Relaxed surfaces of ZrTa5C6 (C2/m)

Miller indices refer to the conventional cell with roughly a = 5.5 Å, b = 9.6 Å, c = 5.5 Å, beta = 109.6°. A slab's termination, or an adsorbate's site, needn't be the most stable one. Unless it was free, the lattice is the bulk crystal's, which may come from another functional.

A (10-1) slab with H added as an adsorbate (24 C, 1 H, 20 Ta and 4 Zr atoms), relaxed in RPBE with the first 24 atoms held:
49
Lattice="6.4027 0 0 0 9.6028 0 0 0 21.8619" pbc="T T F"
C 3.203 0 6.218
C 6.398 0 6.247
C 0.033 3.158 6.244
C 3.162 3.16 6.245
C 0.033 6.444 6.244
C 3.162 6.443 6.245
Zr 4.799 4.801 6.285
Ta 4.803 1.584 6.447
Ta 1.602 4.801 6.408
Ta 4.803 8.019 6.447
Ta 1.593 1.586 6.456
Ta 1.593 8.016 6.456
C 1.571 1.631 8.521
C 4.827 1.621 8.519
C 1.609 4.801 8.452
C 4.793 4.801 8.495
C 1.571 7.972 8.521
C 4.827 7.982 8.519
Zr 3.201 0 8.629
Ta 6.395 0 8.618
Ta 3.229 3.217 8.606
Ta 6.374 3.227 8.612
Ta 3.229 6.385 8.606
Ta 6.374 6.376 8.612
Ta 4.832 1.576 10.746
Zr 1.585 4.823 10.749
Ta 1.566 1.576 10.752
C 3.232 3.178 10.841
Ta 4.835 4.846 10.763
C 6.379 6.424 10.838
Ta 1.543 7.984 10.78
Ta 4.849 8.004 10.773
C 6.375 3.183 10.854
C 3.229 6.433 10.853
C 0.005 9.6 10.876
C 3.191 9.599 10.908
Ta 3.198 0.006 12.946
Ta 0 3.209 12.926
Ta 3.208 3.216 12.899
Ta 3.208 6.388 12.928
Zr 0.001 0.001 13.095
C 1.639 1.64 13.114
C 4.769 1.64 13.114
C 1.612 4.788 13.137
C 4.797 4.791 13.103
Ta 0.002 6.373 13.104
C 1.652 7.971 13.104
C 4.755 7.97 13.103
H 6.395 6.404 14.931

A (10-1) slab with H added as an adsorbate (24 C, 1 H, 20 Ta and 4 Zr atoms), relaxed in RPBE with the first 24 atoms held:
49
Lattice="6.4027 0 0 0 9.6028 0 0 0 21.8619" pbc="T T F"
C 3.203 0 6.218
C 6.398 0 6.247
C 0.033 3.158 6.244
C 3.162 3.16 6.245
C 0.033 6.444 6.244
C 3.162 6.443 6.245
Zr 4.799 4.801 6.285
Ta 4.803 1.584 6.447
Ta 1.602 4.801 6.408
Ta 4.803 8.019 6.447
Ta 1.593 1.586 6.456
Ta 1.593 8.016 6.456
C 1.571 1.631 8.521
C 4.827 1.621 8.519
C 1.609 4.801 8.452
C 4.793 4.801 8.495
C 1.571 7.972 8.521
C 4.827 7.982 8.519
Zr 3.201 0 8.629
Ta 6.395 0 8.618
Ta 3.229 3.217 8.606
Ta 6.374 3.227 8.612
Ta 3.229 6.385 8.606
Ta 6.374 6.376 8.612
Ta 1.568 1.584 10.749
Ta 4.829 1.576 10.746
Ta 4.808 4.801 10.743
Ta 1.568 8.019 10.749
Ta 4.828 8.026 10.746
C 3.23 3.168 10.83
C 6.373 3.178 10.829
Zr 1.597 4.802 10.75
C 3.23 6.435 10.83
C 6.373 6.424 10.829
C 0.004 0 10.858
C 3.191 0 10.905
Ta 3.192 0 12.949
Ta 3.241 3.171 12.884
Ta 6.355 3.167 12.894
Ta 3.241 6.432 12.884
Ta 6.354 6.436 12.894
Zr 0.007 0 13.07
C 1.635 1.643 13.122
C 4.768 1.643 13.125
C 4.804 4.801 13.124
C 1.636 7.959 13.122
C 4.768 7.96 13.125
C 1.593 4.801 13.316
H 1.562 4.802 14.434

A (10-1) slab with OH added as an adsorbate (24 C, 1 H, 1 O, 20 Ta and 4 Zr atoms), relaxed in RPBE with the first 24 atoms held:
50
Lattice="6.4027 0 0 0 9.6028 0 0 0 21.8619" pbc="T T F"
C 3.203 0 6.218
C 6.398 0 6.247
C 0.033 3.158 6.244
C 3.162 3.16 6.245
C 0.033 6.444 6.244
C 3.162 6.443 6.245
Zr 4.799 4.801 6.285
Ta 4.803 1.584 6.447
Ta 1.602 4.801 6.408
Ta 4.803 8.019 6.447
Ta 1.593 1.586 6.456
Ta 1.593 8.016 6.456
C 1.571 1.631 8.521
C 4.827 1.621 8.519
C 1.609 4.801 8.452
C 4.793 4.801 8.495
C 1.571 7.972 8.521
C 4.827 7.982 8.519
Zr 3.201 0 8.629
Ta 6.395 0 8.618
Ta 3.229 3.217 8.606
Ta 6.374 3.227 8.612
Ta 3.229 6.385 8.606
Ta 6.374 6.376 8.612
Zr 1.6 4.801 10.73
Ta 4.812 4.801 10.744
Ta 1.543 1.548 10.777
Ta 4.858 1.543 10.772
C 3.234 3.172 10.842
C 6.378 3.18 10.85
C 3.234 6.43 10.841
C 6.377 6.422 10.849
Ta 1.544 8.054 10.777
Ta 4.858 8.058 10.771
C 0.007 -0.001 10.906
C 3.194 0 10.908
Ta 0.001 3.216 12.919
Ta 3.21 3.211 12.902
Ta 0.001 6.386 12.919
Ta 3.21 6.39 12.901
Ta 3.198 -0.001 12.955
C 1.643 1.639 13.097
C 4.767 1.641 13.101
C 1.603 4.801 13.135
C 4.806 4.801 13.104
C 1.643 7.963 13.097
C 4.766 7.96 13.1
Zr 6.401 9.602 13.52
O 6.387 9.597 15.492
H 5.894 0.062 16.316

A (10-1) slab with OH added as an adsorbate (24 C, 1 H, 1 O, 20 Ta and 4 Zr atoms), relaxed in RPBE with the first 24 atoms held:
50
Lattice="6.4027 0 0 0 9.6028 0 0 0 21.8619" pbc="T T F"
C 3.203 0 6.218
C 6.398 0 6.247
C 0.033 3.158 6.244
C 3.162 3.16 6.245
C 0.033 6.444 6.244
C 3.162 6.443 6.245
Zr 4.799 4.801 6.285
Ta 4.803 1.584 6.447
Ta 1.602 4.801 6.408
Ta 4.803 8.019 6.447
Ta 1.593 1.586 6.456
Ta 1.593 8.016 6.456
C 1.571 1.631 8.521
C 4.827 1.621 8.519
C 1.609 4.801 8.452
C 4.793 4.801 8.495
C 1.571 7.972 8.521
C 4.827 7.982 8.519
Zr 3.201 0 8.629
Ta 6.395 0 8.618
Ta 3.229 3.217 8.606
Ta 6.374 3.227 8.612
Ta 3.229 6.385 8.606
Ta 6.374 6.376 8.612
Ta 4.827 1.575 10.746
Ta 1.571 1.58 10.753
C 3.227 3.178 10.84
C 6.374 3.185 10.849
Zr 1.578 4.831 10.754
Ta 4.832 4.845 10.757
C 3.228 6.436 10.849
Ta 1.543 7.988 10.778
Ta 4.849 8.001 10.769
C 0.005 -0.001 10.87
C 3.191 -0.001 10.906
C 6.375 6.428 10.878
Ta 3.2 0.01 12.943
Ta 3.203 3.217 12.894
Ta 6.397 3.207 12.917
Ta 3.211 6.394 12.919
Zr 0.002 0.005 13.084
C 1.637 1.641 13.114
C 4.767 1.644 13.111
C 1.614 4.789 13.144
C 4.792 4.789 13.082
C 1.657 7.979 13.086
C 4.76 7.969 13.104
Ta 0 6.376 13.235
O 6.378 6.424 15.207
H 0.585 5.905 15.749

A (10-1) slab (24 C, 20 Ta and 4 Zr atoms), relaxed in RPBE with the first 24 atoms held:
48
Lattice="6.4027 0 0 0 9.6028 0 0 0 21.8619" pbc="T T F"
C 3.203 0 6.218
C 6.398 0 6.247
C 0.033 3.158 6.244
C 3.162 3.16 6.245
C 0.033 6.444 6.244
C 3.162 6.443 6.245
Zr 4.799 4.801 6.285
Ta 4.803 1.584 6.447
Ta 1.602 4.801 6.408
Ta 4.803 8.019 6.447
Ta 1.593 1.586 6.456
Ta 1.593 8.016 6.456
C 1.571 1.631 8.521
C 4.827 1.621 8.519
C 1.609 4.801 8.452
C 4.793 4.801 8.495
C 1.571 7.972 8.521
C 4.827 7.982 8.519
Zr 3.201 0 8.629
Ta 6.395 0 8.618
Ta 3.229 3.217 8.606
Ta 6.374 3.227 8.612
Ta 3.229 6.385 8.606
Ta 6.374 6.376 8.612
Zr 1.599 4.801 10.733
Ta 4.808 4.801 10.749
Ta 1.572 1.58 10.762
Ta 4.826 1.573 10.755
C 3.229 3.171 10.843
C 6.375 3.18 10.845
C 3.229 6.431 10.843
C 6.375 6.422 10.844
Ta 1.572 8.021 10.761
Ta 4.825 8.029 10.754
C 0.005 -0.001 10.87
C 3.192 0 10.91
Ta 3.206 3.215 12.908
Ta 6.4 3.216 12.917
Ta 3.206 6.386 12.908
Ta 6.4 6.386 12.917
Ta 3.196 -0.001 12.956
C 1.636 1.64 13.118
C 4.766 1.642 13.12
C 1.597 4.801 13.146
C 4.806 4.801 13.118
C 1.636 7.962 13.118
C 4.766 7.959 13.119
Zr 6.401 9.602 13.081

A (131) slab with H added as an adsorbate (24 C, 1 H, 20 Ta and 4 Zr atoms), relaxed in RPBE with the first 24 atoms held:
49
Lattice="7.1585 0 0 2.8687 8.5998 0 0 0 21.8714" pbc="T T F"
C 7.164 0.052 6.234
C 2.865 1.433 6.225
C 1.427 4.25 6.238
C 5.731 2.868 6.265
C 4.351 5.715 6.262
Zr 2.151 6.449 6.298
C 7.112 7.182 6.264
Ta 3.589 3.569 6.445
Ta 6.439 5.001 6.428
Ta 5.024 7.891 6.449
Ta 5.011 0.734 6.452
Ta 7.871 2.153 6.458
C 5.041 0.709 8.525
C 7.84 2.16 8.525
C 3.597 3.61 8.508
C 6.437 5.02 8.47
C 2.152 6.452 8.517
C 5.02 7.847 8.517
Zr 2.856 1.434 8.622
Ta 5.737 2.86 8.625
Ta 1.452 4.33 8.618
Ta 4.245 5.75 8.617
Ta 7.215 7.156 8.612
Ta 2.858 8.568 8.605
Ta 7.86 2.119 10.748
Ta 5.071 0.701 10.751
Ta 3.595 3.656 10.75
Zr 6.426 5.03 10.76
C 4.275 5.741 10.834
Ta 2.192 6.474 10.777
Ta 4.929 7.841 10.771
C 7.153 0.002 10.863
C 2.874 1.433 10.899
C 5.714 2.842 10.872
C 1.462 4.294 10.852
C 7.16 7.206 10.858
Ta 2.871 1.451 12.932
Ta 5.725 2.877 12.934
Ta 8.589 4.299 12.917
Ta 7.162 7.164 12.924
Zr 7.159 0.009 13.09
C 4.96 0.739 13.106
C 7.887 2.201 13.129
C 3.576 3.574 13.095
C 6.464 5.015 13.13
Ta 4.298 5.714 13.1
C 9.287 6.405 13.121
C 5.071 7.889 13.091
H 4.308 5.74 14.93

A (131) slab with H added as an adsorbate (24 C, 1 H, 20 Ta and 4 Zr atoms), relaxed in RPBE with the first 24 atoms held:
49
Lattice="7.1585 0 0 2.8687 8.5998 0 0 0 21.8714" pbc="T T F"
C 7.164 0.052 6.234
C 2.865 1.433 6.225
C 1.427 4.25 6.238
C 5.731 2.868 6.265
C 4.351 5.715 6.262
Zr 2.151 6.449 6.298
C 7.112 7.182 6.264
Ta 3.589 3.569 6.445
Ta 6.439 5.001 6.428
Ta 5.024 7.891 6.449
Ta 5.011 0.734 6.452
Ta 7.871 2.153 6.458
C 5.041 0.709 8.525
C 7.84 2.16 8.525
C 3.597 3.61 8.508
C 6.437 5.02 8.47
C 2.152 6.452 8.517
C 5.02 7.847 8.517
Zr 2.856 1.434 8.622
Ta 5.737 2.86 8.625
Ta 1.452 4.33 8.618
Ta 4.245 5.75 8.617
Ta 7.215 7.156 8.612
Ta 2.858 8.568 8.605
Ta 5.072 0.701 10.744
Ta 7.847 2.121 10.74
Ta 3.578 3.591 10.731
Ta 4.955 7.897 10.741
C 7.158 0.001 10.848
C 1.473 4.289 10.836
Zr 6.453 5.019 10.754
C 4.268 5.744 10.833
Ta 2.169 6.484 10.758
C 7.159 7.21 10.845
C 2.87 1.43 10.895
C 5.709 2.839 10.854
Ta 2.851 1.442 12.931
Ta 5.685 2.818 12.906
Ta 1.492 4.272 12.887
Ta 4.251 5.743 12.898
Ta 7.176 7.234 12.902
Zr 0.009 0.009 13.064
C 4.959 0.736 13.116
C 7.884 2.202 13.14
C 3.573 3.583 13.106
C 2.144 6.398 13.146
C 5.063 7.87 13.112
C 6.431 5.019 13.329
H 6.55 5.015 14.442

A (131) slab with OH added as an adsorbate (24 C, 1 H, 1 O, 20 Ta and 4 Zr atoms), relaxed in RPBE with the first 24 atoms held:
50
Lattice="7.1585 0 0 2.8687 8.5998 0 0 0 21.8714" pbc="T T F"
C 7.164 0.052 6.234
C 2.865 1.433 6.225
C 1.427 4.25 6.238
C 5.731 2.868 6.265
C 4.351 5.715 6.262
Zr 2.151 6.449 6.298
C 7.112 7.182 6.264
Ta 3.589 3.569 6.445
Ta 6.439 5.001 6.428
Ta 5.024 7.891 6.449
Ta 5.011 0.734 6.452
Ta 7.871 2.153 6.458
C 5.041 0.709 8.525
C 7.84 2.16 8.525
C 3.597 3.61 8.508
C 6.437 5.02 8.47
C 2.152 6.452 8.517
C 5.02 7.847 8.517
Zr 2.856 1.434 8.622
Ta 5.737 2.86 8.625
Ta 1.452 4.33 8.618
Ta 4.245 5.75 8.617
Ta 7.215 7.156 8.612
Ta 2.858 8.568 8.605
Ta 3.559 3.591 10.743
Zr 6.464 5.021 10.743
Ta 5.115 0.687 10.766
Ta 7.83 2.076 10.761
C 1.47 4.293 10.842
Ta 2.185 6.534 10.772
Ta 4.912 7.921 10.772
C 7.156 0.004 10.907
C 2.872 1.433 10.903
C 5.705 2.846 10.866
C 4.272 5.742 10.851
C 7.157 7.21 10.856
Ta 2.871 1.449 12.94
Ta 5.718 2.886 12.926
Ta 1.44 4.3 12.904
Ta 4.302 5.723 12.92
Ta 7.151 7.165 12.917
C 4.959 0.741 13.098
C 7.889 2.21 13.111
C 3.58 3.586 13.094
C 6.442 5.024 13.131
C 2.139 6.397 13.111
C 5.065 7.873 13.093
Zr 7.154 0.005 13.523
O 7.142 0 15.493
H 6.644 0.021 16.316

A (131) slab with OH added as an adsorbate (24 C, 1 H, 1 O, 20 Ta and 4 Zr atoms), relaxed in RPBE with the first 24 atoms held:
50
Lattice="7.1585 0 0 2.8687 8.5998 0 0 0 21.8714" pbc="T T F"
C 7.164 0.052 6.234
C 2.865 1.433 6.225
C 1.427 4.25 6.238
C 5.731 2.868 6.265
C 4.351 5.715 6.262
Zr 2.151 6.449 6.298
C 7.112 7.182 6.264
Ta 3.589 3.569 6.445
Ta 6.439 5.001 6.428
Ta 5.024 7.891 6.449
Ta 5.011 0.734 6.452
Ta 7.871 2.153 6.458
C 5.041 0.709 8.525
C 7.84 2.16 8.525
C 3.597 3.61 8.508
C 6.437 5.02 8.47
C 2.152 6.452 8.517
C 5.02 7.847 8.517
Zr 2.856 1.434 8.622
Ta 5.737 2.86 8.625
Ta 1.452 4.33 8.618
Ta 4.245 5.75 8.617
Ta 7.215 7.156 8.612
Ta 2.858 8.568 8.605
Ta 5.066 0.702 10.748
Ta 7.864 2.12 10.747
Ta 3.59 3.655 10.745
C 1.457 4.296 10.85
Zr 6.417 5.034 10.765
Ta 2.194 6.472 10.774
Ta 4.93 7.844 10.765
C 7.153 0.003 10.856
C 2.875 1.434 10.894
C 5.713 2.843 10.868
C 4.27 5.743 10.875
C 7.159 7.207 10.855
Ta 2.869 1.451 12.926
Ta 5.723 2.873 12.926
Ta 1.435 4.3 12.912
Ta 7.16 7.172 12.915
Zr 7.159 0.01 13.079
C 4.96 0.739 13.102
C 7.886 2.201 13.127
C 3.574 3.567 13.078
C 6.466 5.014 13.138
C 9.29 6.406 13.119
C 5.075 7.895 13.079
Ta 4.298 5.711 13.224
O 4.271 5.747 15.201
H 5.046 5.467 15.707

A (131) slab (24 C, 20 Ta and 4 Zr atoms), relaxed in RPBE with the first 24 atoms held:
48
Lattice="7.1585 0 0 2.8687 8.5998 0 0 0 21.8714" pbc="T T F"
C 7.164 0.052 6.234
C 2.865 1.433 6.225
C 1.427 4.25 6.238
C 5.731 2.868 6.265
C 4.351 5.715 6.262
Zr 2.151 6.449 6.298
C 7.112 7.182 6.264
Ta 3.589 3.569 6.445
Ta 6.439 5.001 6.428
Ta 5.024 7.891 6.449
Ta 5.011 0.734 6.452
Ta 7.871 2.153 6.458
C 5.041 0.709 8.525
C 7.84 2.16 8.525
C 3.597 3.61 8.508
C 6.437 5.02 8.47
C 2.152 6.452 8.517
C 5.02 7.847 8.517
Zr 2.856 1.434 8.622
Ta 5.737 2.86 8.625
Ta 1.452 4.33 8.618
Ta 4.245 5.75 8.617
Ta 7.215 7.156 8.612
Ta 2.858 8.568 8.605
Ta 5.079 0.703 10.75
Ta 7.849 2.12 10.749
Ta 3.573 3.591 10.739
Zr 6.457 5.017 10.742
C 1.471 4.294 10.847
C 4.271 5.743 10.849
Ta 2.169 6.489 10.761
Ta 4.951 7.903 10.754
C 0 0 10.858
C 2.876 1.432 10.905
C 5.71 2.845 10.866
C 7.158 7.207 10.855
Ta 2.873 1.451 12.943
Ta 5.72 2.889 12.926
Ta 1.444 4.299 12.91
Ta 4.303 5.721 12.918
Ta 7.156 7.16 12.919
Zr 7.159 0.006 13.077
C 4.96 0.741 13.107
C 7.887 2.205 13.133
C 3.583 3.587 13.108
C 6.445 5.022 13.142
C 2.146 6.401 13.136
C 5.068 7.873 13.108

A (10-1) slab with CO added as an adsorbate (25 C, 1 O, 20 Ta and 4 Zr atoms), relaxed in RPBE with the first 24 atoms held:
50
Lattice="6.4027 0 0 0 9.6028 0 0 0 21.8619" pbc="T T F"
C 3.203 0 6.218
C 6.398 0 6.247
C 0.033 3.158 6.244
C 3.162 3.16 6.245
C 0.033 6.444 6.244
C 3.162 6.443 6.245
Zr 4.799 4.801 6.285
Ta 4.803 1.584 6.447
Ta 1.602 4.801 6.408
Ta 4.803 8.019 6.447
Ta 1.593 1.586 6.456
Ta 1.593 8.016 6.456
C 1.571 1.631 8.521
C 4.827 1.621 8.519
C 1.609 4.801 8.452
C 4.793 4.801 8.495
C 1.571 7.972 8.521
C 4.827 7.982 8.519
Zr 3.201 0 8.629
Ta 6.395 0 8.618
Ta 3.229 3.217 8.606
Ta 6.374 3.227 8.612
Ta 3.229 6.385 8.606
Ta 6.374 6.376 8.612
Ta 1.565 1.58 10.748
Ta 4.832 1.576 10.741
C 3.231 3.179 10.839
C 6.374 3.184 10.848
Zr 1.586 4.822 10.751
Ta 4.832 4.84 10.769
C 3.228 6.434 10.846
C 6.379 6.423 10.797
Ta 1.544 7.99 10.784
Ta 4.847 8.007 10.772
C 0.004 9.6 10.874
C 3.19 9.601 10.907
Ta 3.197 0.012 12.949
Ta 3.206 3.219 12.903
Ta 6.399 3.197 12.915
Ta 3.21 6.393 12.91
Ta 0 6.381 13.014
Zr 6.402 0.01 13.081
C 1.636 1.642 13.118
C 4.768 1.644 13.119
C 1.612 4.788 13.146
C 4.793 4.788 13.111
C 1.655 7.979 13.11
C 4.751 7.974 13.112
C 0.023 6.4 15.219
O 0.038 6.421 16.372

A (10-1) slab with CO added as an adsorbate (25 C, 1 O, 20 Ta and 4 Zr atoms), relaxed in RPBE with the first 24 atoms held:
50
Lattice="6.4027 0 0 0 9.6028 0 0 0 21.8619" pbc="T T F"
C 3.203 0 6.218
C 6.398 0 6.247
C 0.033 3.158 6.244
C 3.162 3.16 6.245
C 0.033 6.444 6.244
C 3.162 6.443 6.245
Zr 4.799 4.801 6.285
Ta 4.803 1.584 6.447
Ta 1.602 4.801 6.408
Ta 4.803 8.019 6.447
Ta 1.593 1.586 6.456
Ta 1.593 8.016 6.456
C 1.571 1.631 8.521
C 4.827 1.621 8.519
C 1.609 4.801 8.452
C 4.793 4.801 8.495
C 1.571 7.972 8.521
C 4.827 7.982 8.519
Zr 3.201 0 8.629
Ta 6.395 0 8.618
Ta 3.229 3.217 8.606
Ta 6.374 3.227 8.612
Ta 3.229 6.385 8.606
Ta 6.374 6.376 8.612
Zr 1.595 4.801 10.731
Ta 4.814 4.801 10.743
C 0.006 0 10.848
Ta 1.556 1.566 10.77
Ta 4.84 1.559 10.763
C 3.23 3.17 10.839
C 6.374 3.18 10.847
C 3.23 6.433 10.839
C 6.374 6.423 10.847
Ta 1.556 8.037 10.77
Ta 4.84 8.044 10.763
C 3.191 0 10.91
Ta 3.207 3.218 12.902
Ta 6.398 3.221 12.919
Ta 3.207 6.385 12.902
Ta 6.398 6.38 12.919
Ta 3.199 0 12.955
C 1.642 1.646 13.116
C 4.762 1.648 13.116
C 1.597 4.801 13.146
C 4.803 4.801 13.119
C 1.643 7.957 13.116
C 4.761 7.955 13.116
Zr 6.402 -0.001 13.151
C 6.393 9.566 15.593
O 6.39 9.539 16.739
